Relaxed crystal structures

Sc2AgSe (Cmcm), relaxed in r2SCAN:
{"group": "Cmcm", "cell": {"a": 3.802, "b": 21.89, "c": 3.972}, "sites": [["Sc", "4c", 0, 0.0702, 0.25], ["Sc", "4c", 0, 0.3182, 0.25], ["Ag", "4c", 0, 0.4553, 0.25], ["Se", "4c", 0, 0.1929, 0.25]]}

Y2AgTe (Cmcm), relaxed in r2SCAN:
{"group": "Cmcm", "cell": {"a": 4.172, "b": 23.918, "c": 4.368}, "sites": [["Y", "4c", 0, 0.0638, 0.25], ["Y", "4c", 0, 0.3292, 0.25], ["Ag", "4c", 0, 0.459, 0.25], ["Te", "4c", 0, 0.1951, 0.25]]}

Sc2AgS (Cmcm), relaxed in r2SCAN:
{"group": "Cmcm", "cell": {"a": 3.693, "b": 21.66, "c": 3.864}, "sites": [["Sc", "4c", 0, 0.0767, 0.25], ["Sc", "4c", 0, 0.312, 0.25], ["Ag", "4c", 0, 0.4551, 0.25], ["S", "4c", 0, 0.1938, 0.25]]}

Sc2AgTe (Cmcm), relaxed in r2SCAN:
{"group": "Cmcm", "cell": {"a": 3.935, "b": 22.796, "c": 4.139}, "sites": [["Sc", "4c", 0, 0.0634, 0.25], ["Sc", "4c", 0, 0.3325, 0.25], ["Ag", "4c", 0, 0.4575, 0.25], ["Te", "4c", 0, 0.1939, 0.25]]}
